Relaxed structures: Fm-3m SrCl2(111) on P42/nmc HfO2(001)

3 cells of SrCl2(111) on 5 of HfO2(001), with [10-1] along [110]; the film is strained by +2.4% and −1.5% in the plane and −0.4% along its normal. The learned potential PET-MAD placed the film on the substrate, for up to three pairs of terminations. DFT then relaxed up to 6 Å on each side of the interface, with the rest of the substrate held and the rest of the film rigid, and the same atoms of each slab alone.

The interface (30 Cl, 35 Hf, 70 O and 15 Sr atoms), relaxed in r2SCAN+rVV10:
150
Lattice="3.5642 3.5642 0 -10.6927 7.1284 0 0 0 50.4" pbc="T T F"
O -1.809 3.572 6.555
O 1.755 3.572 6.555
O -8.937 7.136 6.555
O -5.373 7.136 6.555
O -1.809 7.136 6.555
Hf -1.805 1.789 7.499
Hf 1.76 1.789 7.499
Hf -5.369 5.354 7.499
Hf -1.805 5.354 7.499
Hf -5.369 8.918 7.499
O -0.022 1.791 8.433
O -7.15 5.355 8.433
O -3.586 5.355 8.433
O -0.022 5.355 8.433
O -7.15 8.92 8.433
O -1.803 3.571 9.164
O 1.761 3.571 9.164
O -8.932 7.135 9.164
O -5.367 7.135 9.164
O -1.803 7.135 9.164
Hf -3.588 3.565 10.137
Hf -0.024 3.565 10.137
Hf 3.541 3.565 10.137
Hf -7.152 7.129 10.137
Hf -3.588 7.129 10.137
O -0.004 1.783 11.136
O -7.133 5.347 11.136
O -3.569 5.347 11.136
O -0.004 5.347 11.136
O -7.133 8.911 11.136
O -5.345 3.565 11.734
O -1.78 3.564 11.734
O 1.784 3.564 11.734
O -8.909 7.129 11.734
O -5.345 7.129 11.734
Hf -1.782 1.782 12.747
Hf 1.782 1.782 12.747
Hf -5.346 5.346 12.747
Hf -1.782 5.346 12.747
Hf -5.346 8.911 12.747
O 0 1.782 13.786
O -7.128 5.346 13.786
O -3.564 5.346 13.786
O 0 5.346 13.786
O -7.128 8.911 13.786
O -5.346 3.564 14.285
O -1.782 3.564 14.285
O 1.782 3.564 14.285
O -8.911 7.129 14.285
O -5.346 7.128 14.285
Hf 0 0 15.324
Hf -3.564 3.564 15.324
Hf 0 3.564 15.324
Hf -7.128 7.128 15.324
Hf -3.564 7.128 15.324
O 0 1.782 16.362
O -7.128 5.346 16.362
O -3.564 5.346 16.362
O 0 5.346 16.362
O -7.128 8.911 16.362
O -5.346 3.564 16.861
O -1.782 3.564 16.861
O 1.782 3.564 16.861
O -8.911 7.129 16.861
O -5.346 7.128 16.861
Hf -1.782 1.782 17.9
Hf 1.782 1.782 17.9
Hf -5.346 5.346 17.9
Hf -1.782 5.346 17.9
Hf -5.346 8.911 17.9
O -0.021 1.737 18.921
O -3.572 5.293 18.917
O -7.116 5.418 18.9
O 0.027 5.446 18.925
O -7.142 8.799 18.879
O 1.769 3.555 19.52
O -1.703 3.707 19.546
O -8.956 7.093 19.461
O -5.301 7.13 19.489
O -1.831 7.083 19.516
Hf -3.562 3.614 20.423
Hf -7.141 7.131 20.438
Hf 0.001 0.152 20.517
Hf 0.047 3.778 20.615
Hf -3.591 7.042 20.565
O -7.11 8.972 21.393
O 0.089 1.944 21.52
O -7.132 5.296 21.453
O -3.807 5.266 21.509
O 0.478 5.55 21.464
O -8.858 7.177 22.031
O -5.438 7.12 22.16
O 1.946 3.701 22.262
O -1.486 3.859 22.336
O -1.892 6.969 22.273
Hf -8.771 8.967 22.993
Hf -5.38 8.954 22.976
Hf -5.481 5.299 23.087
Hf -1.594 1.977 23.172
Hf -1.825 5.431 23.54
O -7.281 5.552 24.05
O -7.077 8.967 24.031
O 0.326 1.531 24.144
O 0.183 5.5 24.081
O -3.801 5.571 24.138
Cl -1.4 3.509 25.399
Cl -5.481 3.676 25.521
Sr -9.452 7.75 26.554
Sr 0.041 5.677 26.824
Sr -4.61 6.571 26.768
Cl -6.625 8.536 26.968
Cl 1.879 3.649 27.246
Cl -7.039 5.421 27.834
Cl -2.699 4.75 27.914
Cl -9.496 7.895 29.55
Cl 0.109 5.457 29.772
Cl -4.703 6.664 29.909
Sr 2.047 3.491 30.768
Sr -2.705 4.679 30.768
Sr -7.457 5.867 30.768
Cl -0.713 2.688 31.766
Cl -5.466 3.876 31.766
Cl -6.654 8.628 31.766
Cl 2.036 3.503 33.775
Cl -2.717 4.691 33.775
Cl -7.469 5.879 33.775
Sr -0.725 2.699 34.773
Sr -5.477 3.887 34.773
Sr -6.665 8.64 34.773
Cl 0.079 5.46 35.772
Cl -4.674 6.648 35.772
Cl -9.426 7.836 35.772
Cl -0.737 2.711 37.781
Cl -5.489 3.899 37.781
Cl -6.677 8.651 37.781
Sr 0.067 5.471 38.779
Sr -4.685 6.66 38.779
Sr -9.437 7.848 38.779
Cl 2.051 3.484 39.77
Cl -2.701 4.672 39.77
Cl -7.453 5.86 39.77
Cl 0.016 5.523 41.767
Cl -4.736 6.711 41.767
Cl -9.489 7.899 41.767
Sr 2.003 3.53 42.756
Sr -2.749 4.718 42.756
Sr -7.501 5.906 42.756
Cl -0.77 2.75 43.847
Cl -5.522 3.938 43.847
Cl -6.71 8.69 43.847

The strained slab of Fm-3m SrCl2(111) alone (30 Cl and 15 Sr atoms), relaxed in r2SCAN+rVV10:
45
Lattice="3.5642 3.5642 0 -10.6927 7.1284 0 0 0 32" pbc="T T F"
Cl -0.708 2.664 6.928
Cl -5.457 3.855 6.926
Cl -6.653 8.597 6.926
Sr 0.078 5.452 8.02
Sr -4.677 6.634 8.023
Sr -9.433 7.826 8.019
Cl 2.065 3.452 9.006
Cl -2.681 4.642 9.009
Cl -7.439 5.827 9.009
Cl 0.035 5.487 11.004
Cl -4.719 6.673 11.003
Cl -9.471 7.863 11.002
Sr 2.018 3.503 11.995
Sr -2.735 4.691 11.995
Sr -7.487 5.879 11.995
Cl -0.743 2.699 12.993
Cl -5.495 3.887 12.993
Cl -6.684 8.64 12.993
Cl 2.006 3.514 15.002
Cl -2.746 4.702 15.002
Cl -7.499 5.89 15.002
Sr -0.754 2.711 16
Sr -5.507 3.899 16
Sr -6.695 8.651 16
Cl 0.049 5.471 16.999
Cl -4.703 6.66 16.999
Cl -9.456 7.848 16.999
Cl -0.766 2.722 19.008
Cl -5.519 3.91 19.008
Cl -6.707 8.662 19.008
Sr 0.038 5.483 20.006
Sr -4.715 6.671 20.006
Sr -9.467 7.859 20.006
Cl 2.022 3.496 20.996
Cl -2.731 4.684 20.996
Cl -7.483 5.872 20.996
Cl -0.014 5.535 22.994
Cl -4.766 6.723 22.994
Cl -9.518 7.911 22.994
Sr 1.974 3.542 23.983
Sr -2.779 4.73 23.983
Sr -7.531 5.918 23.983
Cl -0.799 2.761 25.074
Cl -5.552 3.949 25.074
Cl -6.74 8.702 25.074
